Relaxed point defects in CdZnMg4Te2Se4 (P21)

Each is one defect in a periodic cell, named by the atoms that it adds and removes. Nearby atoms may have rearranged, and its site needn't be the most stable one. Unless it was free, the lattice is the bulk crystal's, which may come from another functional.

Mg in place of one Te atom (Cd4Mg17Se16Te7Zn4, charge -2), relaxed in r2SCAN+rVV10:
48
Lattice="8.6011 -6.0347 0.0221 8.6011 6.0347 0.0221 0.0107 0 12.8545" pbc="T T T"
Te 9.835 -4.177 0.951
Te 5.248 1.861 0.976
Cd 7.453 0.099 1.148
Cd 16.17 0.18 1.14
Te 13.855 1.727 1.212
Zn 11.908 -0.17 1.257
Zn 3.242 0.179 1.251
Te 9.811 1.555 1.319
Mg 9.745 -2.724 3.319
Se 3.216 -1.266 3.291
Mg 5.321 3.313 3.336
Mg 5.366 -2.721 3.443
Se 7.534 -1.354 3.423
Mg 9.664 3.313 3.435
Se 7.511 4.714 3.386
Se 11.833 -1.259 3.614
Se 9.671 -4.373 5.315
Se 5.389 1.647 5.323
Mg 3.223 0.228 5.38
Mg 7.547 0.215 5.446
Mg 16.119 0.222 5.456
Se 9.658 1.741 5.509
Se 13.987 1.728 5.535
Mg 11.818 0.296 5.598
Mg 9.703 -2.845 7.389
Se 3.231 -1.367 7.444
Mg 5.359 3.194 7.375
Se 7.536 -1.39 7.483
Se 11.839 -1.398 7.513
Se 7.496 4.666 7.481
Mg 9.676 3.207 7.644
Mg 5.362 -2.842 7.654
Se 9.613 -4.537 9.292
Se 5.433 1.609 9.372
Mg 7.572 0.212 9.531
Mg 3.24 0.255 9.47
Se 9.836 1.446 9.535
Mg 16.032 0.219 9.574
Se 13.818 1.573 9.712
Mg 11.903 -0.421 9.968
Zn 13.823 -2.242 10.708
Cd 9.907 -2.293 10.861
Zn 5.227 -3.042 11.722
Te 7.308 -1.481 11.705
Cd 9.817 2.912 11.741
Te 7.588 4.557 11.715
Te 3.29 -1.262 11.823
Mg 11.995 -2.17 12.62

Mg in place of one Te atom (Cd4Mg17Se16Te7Zn4, charge -4), relaxed in r2SCAN+rVV10:
48
Lattice="8.6011 -6.0347 0.0221 8.6011 6.0347 0.0221 0.0107 0 12.8545" pbc="T T T"
Cd 8.249 4.756 0.857
Zn 3.186 0.003 1.128
Te 5.236 1.626 1.114
Te 14.075 1.598 1.134
Te 9.843 1.681 1.127
Cd 7.58 0.131 1.216
Zn 11.882 0.095 1.209
Te 9.617 -4.53 1.268
Mg 5.365 -2.757 3.3
Mg 9.78 -2.757 3.326
Se 3.21 -1.344 3.329
Se 7.568 -1.408 3.442
Se 11.905 -1.288 3.367
Mg 5.388 3.204 3.371
Mg 9.712 3.136 3.457
Se 7.547 4.53 3.574
Se 9.707 -4.294 5.432
Mg 3.2 0.203 5.376
Mg 7.549 0.215 5.418
Mg 11.881 0.245 5.425
Mg 16.149 0.261 5.393
Se 5.367 1.624 5.425
Se 14 1.746 5.436
Se 9.706 1.642 5.543
Se 3.152 -1.348 7.428
Se 7.503 4.735 7.4
Mg 5.34 -2.73 7.505
Mg 9.739 -2.71 7.493
Se 7.534 -1.337 7.465
Se 11.926 -1.321 7.461
Mg 5.419 3.197 7.505
Mg 9.611 3.223 7.677
Se 5.313 1.561 9.435
Se 9.751 -4.29 9.454
Mg 7.536 0.283 9.535
Se 9.752 1.5 9.504
Mg 3.18 0.157 9.565
Mg 11.912 0.214 9.593
Mg 16.251 0.201 9.583
Se 13.986 1.786 9.567
Cd 8.661 4.064 11.011
Zn 6.422 2.798 11.592
Zn 5.245 -2.948 11.75
Te 7.388 -1.423 11.725
Cd 9.73 -2.938 11.822
Te 3.103 -1.49 11.792
Te 12.093 -1.413 11.853
Mg 14.868 -0.517 11.994

Mg in place of one Te atom (Cd4Mg17Se16Te7Zn4, charge +3, atomic moments summing to 0.3 μB), relaxed in r2SCAN+rVV10:
48
Lattice="8.6011 -6.0347 0.0221 8.6011 6.0347 0.0221 0.0107 0 12.8545" pbc="T T T"
Te 13.848 1.709 1.142
Te 9.828 -4.495 1.248
Cd 7.486 -0.11 1.24
Te 5.344 1.671 1.157
Zn 3.331 -0.021 1.287
Zn 11.77 0.022 1.343
Cd 16.164 0.008 1.253
Te 9.69 1.582 1.266
Se 3.289 -1.343 3.325
Se 11.84 -1.322 3.345
Se 7.53 4.581 3.377
Mg 5.404 -2.762 3.55
Mg 9.716 -2.781 3.456
Se 7.551 -1.433 3.485
Mg 5.345 3.261 3.461
Mg 9.74 3.287 3.459
Mg 16.171 0.204 5.345
Se 9.704 -4.39 5.441
Mg 3.262 0.234 5.378
Mg 7.543 0.248 5.431
Mg 11.826 0.269 5.373
Se 9.69 1.684 5.443
Se 14.017 1.625 5.516
Se 5.39 1.67 5.461
Mg 9.713 -2.726 7.399
Se 3.283 -1.374 7.422
Se 11.858 -1.327 7.396
Mg 9.718 3.278 7.442
Se 7.544 4.674 7.412
Mg 5.408 -2.77 7.459
Se 7.532 -1.35 7.483
Mg 5.375 3.277 7.457
Mg 16.247 0.531 9.023
Se 9.823 -4.372 9.396
Mg 3.343 0.228 9.381
Mg 11.755 0.205 9.38
Se 9.651 1.65 9.441
Mg 7.507 0.239 9.479
Se 5.419 1.768 9.576
Se 13.993 1.619 9.729
Cd 9.592 -3.212 11.708
Zn 5.312 -2.825 11.734
Te 7.485 -1.44 11.677
Zn 4.924 2.674 11.719
Cd 10.048 2.768 11.717
Te 11.874 -1.314 11.816
Te 3.265 -1.224 11.777
Mg 14.336 -0.009 11.794

Mg in place of one Te atom (Cd4Mg17Se16Te7Zn4, charge +1, atomic moments summing to 0.4 μB), relaxed in r2SCAN+rVV10:
48
Lattice="8.6011 -6.0347 0.0221 8.6011 6.0347 0.0221 0.0107 0 12.8545" pbc="T T T"
Cd 7.94 5.278 0.709
Te 14.172 1.463 1.056
Te 5.368 1.695 1.135
Zn 3.299 0.041 1.209
Cd 7.616 -0.008 1.225
Te 9.856 1.614 1.224
Te 9.709 -4.56 1.267
Zn 11.937 0.067 1.32
Se 3.319 -1.346 3.276
Se 11.869 -1.319 3.349
Se 7.589 4.621 3.342
Mg 5.419 -2.831 3.366
Mg 9.725 -2.775 3.405
Mg 5.419 3.294 3.446
Se 7.545 -1.413 3.46
Mg 9.747 3.243 3.473
Mg 16.19 0.251 5.299
Se 9.739 -4.347 5.437
Mg 3.273 0.213 5.352
Mg 11.842 0.247 5.408
Mg 7.54 0.254 5.433
Se 5.383 1.707 5.474
Se 9.705 1.679 5.513
Se 14.014 1.666 5.45
Se 3.259 -1.352 7.429
Se 7.525 4.713 7.351
Mg 5.402 -2.767 7.456
Mg 9.698 -2.753 7.464
Se 7.539 -1.313 7.505
Se 11.802 -1.245 7.526
Mg 5.344 3.334 7.489
Mg 9.675 3.274 7.53
Mg 16.175 0.305 9.279
Se 9.75 -4.441 9.427
Mg 3.309 0.18 9.483
Mg 7.53 0.295 9.516
Mg 11.648 0.387 9.511
Se 5.38 1.757 9.557
Se 13.927 1.7 9.652
Se 9.549 1.866 9.687
Mg 14.442 -0.221 11.616
Cd 9.568 -3.222 11.748
Te 7.453 -1.436 11.689
Zn 5.033 2.785 11.69
Zn 5.312 -2.944 11.78
Te 3.261 -1.348 11.812
Te 11.833 -1.322 11.822
Cd 9.253 3.437 11.929

Mg in place of one Te atom (Cd4Mg17Se16Te7Zn4, charge -1, atomic moments summing to 0.5 μB), relaxed in r2SCAN+rVV10:
48
Lattice="8.6011 -6.0347 0.0221 8.6011 6.0347 0.0221 0.0107 0 12.8545" pbc="T T T"
Te 5.198 1.781 1.008
Te 9.76 -4.29 1.07
Cd 7.414 0.057 1.131
Cd 16.122 0.142 1.243
Te 13.815 1.71 1.153
Zn 11.819 -0.153 1.257
Zn 3.181 0.107 1.254
Te 9.773 1.523 1.275
Se 3.161 -1.311 3.294
Mg 5.277 3.26 3.335
Mg 5.306 -2.767 3.427
Mg 9.648 -2.796 3.396
Se 7.471 -1.396 3.394
Mg 9.622 3.272 3.434
Se 11.759 -1.311 3.49
Se 7.451 4.657 3.45
Se 5.327 1.587 5.277
Se 9.604 -4.404 5.42
Mg 3.146 0.189 5.384
Mg 7.499 0.183 5.407
Mg 16.052 0.194 5.512
Mg 11.746 0.284 5.48
Se 9.594 1.721 5.5
Se 13.918 1.699 5.517
Mg 5.32 3.168 7.252
Se 11.778 -1.408 7.4
Mg 9.637 -2.861 7.487
Se 3.163 -1.353 7.471
Se 7.502 -1.382 7.455
Mg 5.321 -2.794 7.59
Mg 9.642 3.187 7.631
Se 7.455 4.675 7.591
Se 5.433 1.587 9.292
Mg 7.586 0.193 9.502
Mg 3.205 0.287 9.483
Se 9.683 -4.338 9.566
Se 9.844 1.443 9.555
Mg 11.99 -0.183 9.714
Mg 16.11 0.315 9.671
Se 13.9 1.688 9.677
Zn 13.835 -2.093 10.08
Cd 10.289 -2.4 11.629
Zn 5.352 -2.961 11.705
Te 7.54 -1.495 11.685
Cd 9.775 2.966 11.744
Te 3.317 -1.277 11.814
Te 7.42 4.522 11.783
Mg 12.964 -1.891 12.513

Mg in place of one Te atom (Cd4Mg17Se16Te7Zn4, charge -3, atomic moments summing to 0.4 μB), loosely relaxed in r2SCAN+rVV10:
48
Lattice="8.6011 -6.0347 0.0221 8.6011 6.0347 0.0221 0.0107 0 12.8545" pbc="T T T"
Cd 8.241 4.812 0.934
Zn 3.194 -0.02 1.128
Te 5.235 1.604 1.097
Te 14.097 1.59 1.085
Te 9.783 1.72 1.102
Cd 7.569 0.101 1.227
Zn 11.861 0.168 1.195
Te 9.644 -4.516 1.28
Mg 5.39 -2.795 3.302
Se 3.229 -1.377 3.315
Se 11.905 -1.257 3.327
Mg 5.385 3.217 3.343
Mg 9.794 -2.747 3.351
Se 7.568 -1.419 3.442
Mg 9.731 3.105 3.481
Se 7.572 4.505 3.599
Se 9.739 -4.313 5.431
Mg 3.229 0.173 5.374
Mg 7.521 0.21 5.417
Mg 11.899 0.23 5.42
Mg 16.174 0.265 5.389
Se 5.358 1.649 5.418
Se 14.017 1.726 5.439
Se 9.709 1.598 5.544
Se 3.188 -1.387 7.436
Se 7.518 4.733 7.396
Mg 5.37 -2.784 7.531
Mg 9.761 -2.706 7.465
Se 7.542 -1.359 7.461
Se 11.92 -1.281 7.498
Mg 5.412 3.215 7.507
Mg 9.624 3.208 7.609
Se 9.796 -4.283 9.437
Se 5.331 1.545 9.429
Mg 16.314 0.219 9.532
Mg 7.55 0.258 9.504
Mg 3.204 0.142 9.554
Mg 11.838 0.292 9.609
Se 9.678 1.638 9.588
Se 14.021 1.73 9.624
Cd 8.522 4.085 11.056
Zn 6.232 2.789 11.574
Zn 5.244 -2.895 11.744
Te 7.438 -1.427 11.715
Cd 9.763 -3.002 11.806
Te 3.053 -1.485 11.781
Te 12.08 -1.361 11.852
Mg 14.875 -0.539 12.028

Cd in place of one Se atom (Cd5Mg16Se15Te8Zn4, charge +2), relaxed in r2SCAN+rVV10:
48
Lattice="8.6011 -6.0347 0.0221 8.6011 6.0347 0.0221 0.0107 0 12.8545" pbc="T T T"
Zn 11.9 0.298 0.867
Te 5.322 1.672 1.047
Te 13.963 1.759 1.104
Te 9.772 -4.488 1.183
Cd 7.529 -0.116 1.157
Cd 16.038 -0.086 1.202
Zn 3.299 -0.036 1.196
Te 9.727 1.566 1.262
Cd 11.824 -2.154 2.066
Se 3.248 -1.258 3.31
Mg 5.3 -2.757 3.419
Mg 5.732 3.021 3.431
Mg 9.769 3.305 3.425
Mg 9.314 -3.013 3.467
Se 7.443 -1.358 3.468
Se 7.6 4.673 3.471
Mg 3.23 0.229 5.408
Se 9.652 1.722 5.438
Se 9.679 -4.381 5.515
Mg 7.533 0.231 5.485
Mg 16.129 0.215 5.522
Se 5.375 1.664 5.498
Se 14.001 1.692 5.455
Mg 11.815 0.486 5.728
Se 3.243 -1.353 7.432
Se 11.833 -1.357 7.426
Mg 5.395 -2.756 7.514
Mg 9.659 -2.766 7.528
Se 7.532 -1.333 7.489
Mg 5.394 3.266 7.527
Mg 9.668 3.297 7.522
Se 7.51 4.701 7.512
Se 9.698 -4.458 9.441
Mg 11.856 0.255 9.448
Se 9.7 1.599 9.443
Mg 3.257 0.213 9.468
Mg 7.504 0.29 9.471
Mg 16.095 0.279 9.524
Se 5.354 1.703 9.563
Se 13.955 1.711 9.583
Zn 5.326 -2.983 11.614
Cd 9.673 -3.04 11.634
Te 7.434 -1.444 11.628
Zn 5.407 3.033 11.605
Te 11.927 -1.373 11.711
Cd 9.749 2.968 11.691
Te 7.483 4.574 11.665
Te 3.313 -1.335 11.783

Cd in place of one Se atom (Cd5Mg16Se15Te8Zn4, charge +4), loosely relaxed in r2SCAN+rVV10:
48
Lattice="8.6011 -6.0347 0.0221 8.6011 6.0347 0.0221 0.0107 0 12.8545" pbc="T T T"
Zn 12.05 0.471 0.602
Cd 9.697 -1.429 0.912
Te 9.817 -4.347 1.167
Cd 16.102 -0.053 1.23
Cd 7.16 0.129 1.181
Te 14.057 1.819 1.199
Te 5.16 1.928 1.189
Zn 3.366 0.023 1.263
Te 9.776 1.472 1.349
Se 3.253 -1.208 3.337
Se 7.497 -1.309 3.421
Mg 5.294 -2.675 3.525
Se 7.706 4.731 3.508
Mg 8.901 -3.373 3.555
Mg 5.967 2.962 3.568
Mg 9.835 3.311 3.558
Mg 3.301 0.23 5.465
Se 9.723 1.7 5.508
Se 14.131 1.715 5.496
Se 9.725 -4.437 5.586
Mg 7.628 0.186 5.558
Se 5.469 1.612 5.576
Mg 16.191 0.139 5.677
Mg 11.926 0.569 5.872
Mg 9.74 -2.733 7.505
Se 3.329 -1.385 7.458
Se 11.924 -1.362 7.46
Mg 5.483 -2.766 7.583
Se 7.61 -1.345 7.57
Mg 5.436 3.21 7.601
Mg 9.749 3.294 7.581
Se 7.55 4.613 7.615
Se 9.751 -4.568 9.31
Mg 3.343 0.147 9.502
Mg 11.928 0.261 9.459
Mg 7.58 0.356 9.469
Se 9.786 1.603 9.506
Mg 16.11 0.233 9.567
Se 5.393 1.684 9.668
Se 14.022 1.726 9.68
Cd 9.666 -3.151 11.371
Zn 5.376 -2.965 11.689
Te 7.49 -1.376 11.694
Te 11.973 -1.402 11.707
Zn 5.508 3.026 11.667
Cd 9.814 2.959 11.729
Te 7.561 4.572 11.744
Te 3.355 -1.313 11.887

Cd in place of one Se atom (Cd5Mg16Se15Te8Zn4, charge -2), relaxed in r2SCAN+rVV10:
48
Lattice="8.6011 -6.0347 0.0221 8.6011 6.0347 0.0221 0.0107 0 12.8545" pbc="T T T"
Te 9.89 1.507 0.982
Zn 12.006 -0.004 1.131
Te 14.153 1.464 1.073
Te 5.247 1.808 1.085
Zn 3.238 0.135 1.19
Cd 7.458 0.121 1.152
Te 9.522 -4.708 1.282
Cd 7.75 4.691 1.684
Mg 10.131 3.259 3.143
Se 3.583 -1.254 3.214
Se 11.748 -1.314 3.234
Mg 5.52 -2.9 3.255
Mg 9.687 -2.848 3.326
Se 7.578 -1.401 3.33
Mg 5.486 3.666 3.421
Cd 8.064 4.467 4.33
Se 9.671 1.577 5.229
Mg 7.465 0.233 5.295
Mg 11.808 0.173 5.331
Mg 3.138 0.262 5.271
Se 5.346 1.745 5.332
Se 9.586 -4.284 5.476
Se 13.831 1.81 5.505
Mg 15.908 0.356 5.927
Mg 9.471 3.514 6.982
Se 7.45 -1.295 7.406
Se 11.826 -1.327 7.431
Se 3.122 -1.232 7.381
Mg 5.365 3.261 7.432
Mg 5.247 -2.66 7.519
Mg 9.64 -2.703 7.482
Se 7.371 4.787 7.92
Se 9.661 1.711 9.131
Mg 7.522 0.301 9.426
Mg 11.789 0.294 9.434
Se 9.641 -4.319 9.509
Mg 3.164 0.262 9.467
Se 5.326 1.672 9.494
Se 13.872 1.83 9.627
Mg 16.033 0.44 9.814
Cd 9.73 2.993 11.445
Te 7.441 -1.403 11.647
Zn 5.372 3.013 11.575
Te 11.913 -1.369 11.696
Zn 5.311 -2.993 11.822
Te 3.302 -1.29 11.78
Te 7.462 4.569 11.752
Cd 9.7 -3.066 11.908

Cd in place of one Se atom (Cd5Mg16Se15Te8Zn4, charge -4), relaxed in r2SCAN+rVV10:
48
Lattice="8.6011 -6.0347 0.0221 8.6011 6.0347 0.0221 0.0107 0 12.8545" pbc="T T T"
Te 5.173 1.691 0.933
Te 9.879 1.567 1.047
Zn 12.01 0.048 1.145
Zn 3.127 0.057 1.136
Cd 7.485 0.137 1.107
Te 14.106 1.616 1.12
Te 9.515 -4.589 1.257
Cd 7.484 5.162 2.294
Se 3.256 -1.386 3.143
Se 11.83 -1.41 3.143
Mg 5.425 -2.731 3.324
Mg 9.636 -2.731 3.333
Se 7.526 -1.255 3.352
Mg 5.295 3.055 3.452
Mg 9.797 3.056 3.47
Cd 7.543 3.839 4.64
Mg 7.538 0.826 5.023
Mg 2.804 -0.01 5.302
Mg 12.28 -0.024 5.294
Se 4.944 1.34 5.413
Se 10.131 1.32 5.399
Se 9.599 -4.183 5.461
Se 14.068 1.85 5.482
Mg 16.136 0.232 5.714
Mg 9.425 3.359 6.941
Mg 5.638 3.366 6.957
Se 7.519 -1.139 7.275
Mg 9.683 -2.575 7.448
Mg 5.384 -2.593 7.46
Se 3.091 -1.388 7.475
Se 11.995 -1.382 7.477
Se 7.518 4.886 7.993
Se 9.661 1.694 9.227
Mg 7.501 0.317 9.357
Mg 3.252 0.356 9.359
Mg 11.86 0.353 9.358
Se 5.401 1.804 9.37
Se 9.698 -4.249 9.481
Se 13.96 1.864 9.607
Mg 16.117 0.422 9.929
Zn 5.425 3.096 11.48
Cd 9.628 3.052 11.492
Te 7.463 -1.382 11.593
Te 3.263 -1.27 11.682
Te 11.955 -1.265 11.675
Zn 5.312 -2.935 11.761
Cd 9.769 -2.992 11.852
Te 7.441 4.677 12.047

Cd in place of one Se atom (Cd5Mg16Se15Te8Zn4, charge +3, atomic moments summing to 0.5 μB), relaxed in r2SCAN+rVV10:
48
Lattice="8.6011 -6.0347 0.0221 8.6011 6.0347 0.0221 0.0107 0 12.8545" pbc="T T T"
Zn 11.907 0.358 0.782
Te 5.328 1.676 1.037
Te 13.975 1.781 1.122
Te 9.77 -4.469 1.166
Cd 7.589 -0.151 1.189
Zn 3.292 -0.071 1.195
Cd 15.981 -0.11 1.217
Te 9.741 1.57 1.292
Cd 11.807 -2.374 1.672
Se 3.246 -1.234 3.321
Mg 5.864 2.946 3.447
Mg 9.177 -3.097 3.482
Mg 5.274 -2.749 3.456
Se 7.416 -1.344 3.497
Mg 9.787 3.32 3.458
Se 7.623 4.7 3.485
Mg 3.232 0.233 5.43
Se 9.682 -4.381 5.531
Mg 7.534 0.231 5.532
Se 5.375 1.664 5.513
Se 9.638 1.732 5.455
Se 14.008 1.696 5.473
Mg 16.129 0.217 5.566
Mg 11.81 0.542 5.811
Se 3.244 -1.356 7.441
Se 11.833 -1.349 7.449
Mg 5.397 -2.75 7.527
Mg 9.659 -2.75 7.53
Se 7.531 -1.337 7.517
Mg 5.393 3.28 7.529
Mg 9.666 3.309 7.534
Se 7.509 4.697 7.536
Se 9.694 -4.46 9.427
Mg 11.858 0.297 9.426
Mg 3.254 0.215 9.465
Mg 7.507 0.31 9.462
Mg 16.093 0.287 9.524
Se 9.699 1.611 9.456
Se 5.351 1.7 9.551
Se 13.962 1.721 9.602
Zn 5.335 -2.971 11.616
Cd 9.62 -3.026 11.58
Te 7.414 -1.4 11.64
Zn 5.45 3.034 11.558
Te 11.931 -1.385 11.686
Cd 9.757 2.958 11.702
Te 7.506 4.589 11.678
Te 3.311 -1.336 11.783

Cd in place of one Se atom (Cd5Mg16Se15Te8Zn4, charge -1, atomic moments summing to 0.3 μB), loosely relaxed in r2SCAN+rVV10:
48
Lattice="8.6011 -6.0347 0.0221 8.6011 6.0347 0.0221 0.0107 0 12.8545" pbc="T T T"
Te 9.842 1.522 0.995
Te 5.22 1.69 0.959
Zn 11.976 0.017 1.139
Cd 7.472 0.054 1.146
Te 14.137 1.458 1.119
Zn 3.191 0.063 1.181
Te 9.504 -4.73 1.308
Cd 7.567 4.843 1.628
Mg 9.974 3.32 3.083
Se 11.742 -1.278 3.248
Mg 5.326 3.425 3.169
Mg 5.477 -2.88 3.295
Mg 9.685 -2.833 3.33
Se 3.468 -1.272 3.252
Se 7.56 -1.395 3.36
Cd 7.757 4.454 4.337
Se 9.672 1.754 5.231
Mg 3.25 0.299 5.308
Mg 7.535 0.269 5.303
Mg 11.833 0.27 5.32
Se 5.423 1.793 5.285
Se 9.744 -4.216 5.512
Se 13.959 1.758 5.505
Mg 16.168 0.468 5.999
Mg 9.559 3.399 7.253
Se 3.166 -1.256 7.375
Se 7.49 -1.284 7.39
Se 11.86 -1.254 7.406
Mg 5.391 3.324 7.396
Mg 5.301 -2.685 7.504
Mg 9.704 -2.651 7.537
Se 7.454 4.787 7.896
Se 9.658 1.629 9.216
Mg 7.475 0.273 9.437
Se 5.312 1.69 9.431
Se 9.663 -4.333 9.505
Mg 3.18 0.241 9.468
Mg 11.828 0.276 9.467
Se 13.89 1.819 9.628
Mg 16.048 0.442 9.804
Zn 5.329 3.015 11.509
Cd 9.697 3.007 11.467
Te 7.439 -1.443 11.644
Te 11.881 -1.377 11.726
Te 7.418 4.558 11.711
Zn 5.331 -3.033 11.821
Te 3.306 -1.34 11.772
Cd 9.686 -3.109 11.905

Cd in place of one Se atom (Cd5Mg16Se15Te8Zn4, charge -3, atomic moments summing to 0.3 μB), relaxed in r2SCAN+rVV10:
48
Lattice="8.6011 -6.0347 0.0221 8.6011 6.0347 0.0221 0.0107 0 12.8545" pbc="T T T"
Te 5.195 1.735 0.961
Zn 3.169 0.083 1.141
Cd 7.481 0.143 1.129
Zn 11.959 0.085 1.14
Te 9.844 1.618 1.069
Te 14.111 1.559 1.094
Te 9.51 -4.649 1.235
Cd 7.536 5.013 2.053
Se 11.749 -1.371 3.149
Se 3.336 -1.346 3.163
Mg 5.425 -2.809 3.282
Mg 9.64 -2.816 3.3
Se 7.532 -1.358 3.319
Mg 5.283 3.248 3.4
Mg 9.82 3.21 3.429
Cd 7.549 4.056 4.613
Mg 7.562 0.368 5.244
Mg 12.123 0.026 5.287
Mg 3.009 0.072 5.297
Se 5.176 1.42 5.35
Se 9.959 1.375 5.342
Se 9.672 -4.226 5.464
Se 13.998 1.821 5.48
Mg 16.124 0.364 5.852
Mg 9.425 3.404 6.944
Mg 5.625 3.385 7.034
Se 11.977 -1.362 7.444
Se 3.103 -1.347 7.435
Se 7.52 -1.252 7.365
Mg 5.329 -2.645 7.483
Mg 9.727 -2.641 7.475
Se 7.516 4.903 7.986
Se 9.659 1.701 9.192
Mg 3.253 0.334 9.387
Mg 7.502 0.323 9.398
Mg 11.84 0.335 9.374
Se 5.39 1.806 9.357
Se 9.704 -4.271 9.498
Se 13.928 1.86 9.624
Mg 16.1 0.468 9.92
Cd 9.656 3.036 11.474
Zn 5.39 3.097 11.479
Te 7.449 -1.381 11.624
Te 3.274 -1.27 11.701
Te 11.926 -1.267 11.688
Zn 5.301 -2.938 11.791
Cd 9.75 -2.998 11.869
Te 7.443 4.649 11.941

Cd in place of one Se atom (Cd5Mg16Se15Te8Zn4, charge -5, atomic moments summing to 0.3 μB), relaxed in r2SCAN+rVV10:
48
Lattice="8.6011 -6.0347 0.0221 8.6011 6.0347 0.0221 0.0107 0 12.8545" pbc="T T T"
Te 5.182 1.683 0.938
Te 9.879 1.559 1.036
Zn 3.114 0.077 1.138
Cd 7.488 0.121 1.133
Zn 12.027 0.061 1.144
Te 14.103 1.663 1.092
Te 9.51 -4.546 1.237
Cd 16.024 -0.793 2.405
Se 3.223 -1.413 3.11
Se 11.852 -1.428 3.113
Mg 5.435 -2.695 3.316
Mg 9.624 -2.696 3.329
Se 7.525 -1.202 3.413
Mg 5.308 3.025 3.468
Mg 9.787 2.999 3.484
Cd 7.552 3.801 4.668
Mg 7.535 0.885 5.244
Mg 2.727 -0.056 5.277
Mg 12.356 -0.077 5.278
Se 9.58 -4.169 5.441
Se 4.866 1.292 5.366
Se 10.204 1.265 5.375
Se 14.071 1.868 5.462
Mg 16.122 0.232 5.697
Mg 5.791 3.244 6.952
Mg 9.274 3.23 6.962
Se 7.518 -1.195 7.3
Mg 9.722 -2.573 7.434
Mg 5.342 -2.593 7.452
Se 3.025 -1.426 7.463
Se 12.069 -1.439 7.462
Se 7.509 4.992 7.996
Se 9.706 1.657 9.249
Mg 11.905 0.316 9.318
Mg 3.236 0.353 9.307
Mg 7.51 0.35 9.305
Se 5.395 1.791 9.381
Se 9.718 -4.213 9.486
Se 13.941 1.896 9.613
Mg 16.118 0.476 9.945
Zn 5.449 3.082 11.483
Cd 9.634 3.05 11.483
Te 7.452 -1.35 11.576
Te 3.221 -1.214 11.66
Te 12.009 -1.244 11.666
Zn 5.262 -2.878 11.758
Cd 9.795 -2.933 11.849
Te 7.453 4.682 12.034

Cd in place of one Te atom (Cd5Mg16Se16Te7Zn4, charge +4), relaxed in r2SCAN+rVV10:
48
Lattice="8.6011 -6.0347 0.0221 8.6011 6.0347 0.0221 0.0107 0 12.8545" pbc="T T T"
Te 13.806 1.81 1.02
Te 9.917 -4.359 1.124
Cd 7.46 -0.172 1.142
Te 5.155 1.715 1.06
Zn 3.018 -0.275 1.188
Zn 12.157 -0.181 1.173
Te 9.856 1.584 1.216
Cd 7.543 3.018 1.203
Cd 16.115 0.582 1.675
Se 3.289 -1.254 3.327
Se 11.782 -1.197 3.293
Mg 5.37 -2.748 3.417
Mg 9.697 -2.708 3.403
Se 7.517 -1.377 3.411
Se 7.518 4.598 3.358
Mg 5.177 3.313 3.504
Mg 9.855 3.301 3.537
Se 9.658 -4.327 5.364
Mg 3.219 0.335 5.376
Mg 7.515 0.273 5.389
Mg 11.816 0.337 5.386
Se 5.379 1.717 5.421
Se 9.652 1.712 5.45
Se 13.995 1.684 5.41
Mg 16.135 0.299 5.485
Se 3.235 -1.32 7.334
Se 11.818 -1.322 7.337
Mg 5.377 -2.72 7.405
Mg 9.662 -2.716 7.391
Se 7.512 -1.311 7.4
Mg 5.348 3.326 7.429
Mg 9.688 3.338 7.44
Se 7.511 4.727 7.454
Mg 16.089 0.561 9.144
Mg 3.253 0.277 9.283
Mg 11.843 0.285 9.278
Se 9.719 -4.375 9.381
Mg 7.489 0.259 9.389
Se 9.651 1.633 9.366
Se 5.378 1.74 9.477
Se 13.922 1.773 9.53
Zn 5.379 -2.922 11.539
Zn 4.841 2.734 11.538
Cd 9.762 -2.953 11.57
Te 7.477 -1.41 11.584
Cd 10.215 2.727 11.575
Te 3.34 -1.222 11.674
Te 11.996 -1.217 11.671

Cd in place of one Te atom (Cd5Mg16Se16Te7Zn4, charge -2), relaxed in r2SCAN+rVV10:
48
Lattice="8.6011 -6.0347 0.0221 8.6011 6.0347 0.0221 0.0107 0 12.8545" pbc="T T T"
Te 9.79 -4.191 0.926
Te 5.225 1.884 0.909
Cd 7.371 0.108 1.173
Zn 3.221 0.215 1.217
Cd 16.188 0.163 1.153
Te 13.867 1.728 1.243
Te 9.767 1.543 1.329
Zn 11.89 -0.068 1.496
Mg 9.711 -2.771 3.297
Se 3.205 -1.252 3.265
Mg 5.323 3.274 3.291
Se 7.532 -1.365 3.436
Mg 9.661 3.319 3.428
Se 7.494 4.692 3.392
Mg 5.353 -2.703 3.452
Se 11.816 -1.306 3.645
Se 9.663 -4.388 5.326
Se 5.391 1.627 5.302
Mg 3.218 0.215 5.372
Mg 16.109 0.212 5.448
Mg 7.551 0.2 5.455
Se 9.657 1.739 5.503
Se 13.977 1.722 5.534
Mg 11.811 0.302 5.597
Mg 5.383 3.173 7.348
Mg 9.693 -2.869 7.415
Se 3.237 -1.375 7.442
Se 7.537 -1.405 7.492
Se 11.847 -1.438 7.471
Se 7.499 4.667 7.48
Mg 9.676 3.209 7.635
Mg 5.365 -2.855 7.661
Se 9.627 -4.539 9.331
Se 5.448 1.578 9.341
Mg 3.243 0.236 9.479
Se 9.833 1.444 9.519
Mg 7.591 0.172 9.555
Mg 16.045 0.203 9.588
Se 13.825 1.559 9.721
Mg 11.892 -0.402 9.849
Zn 5.268 3.69 10.685
Cd 9.928 -2.335 10.963
Zn 5.226 -3.051 11.741
Te 7.313 -1.501 11.732
Cd 9.83 2.896 11.739
Te 7.604 4.533 11.717
Te 3.293 -1.282 11.822
Cd 12.129 -1.639 12.461
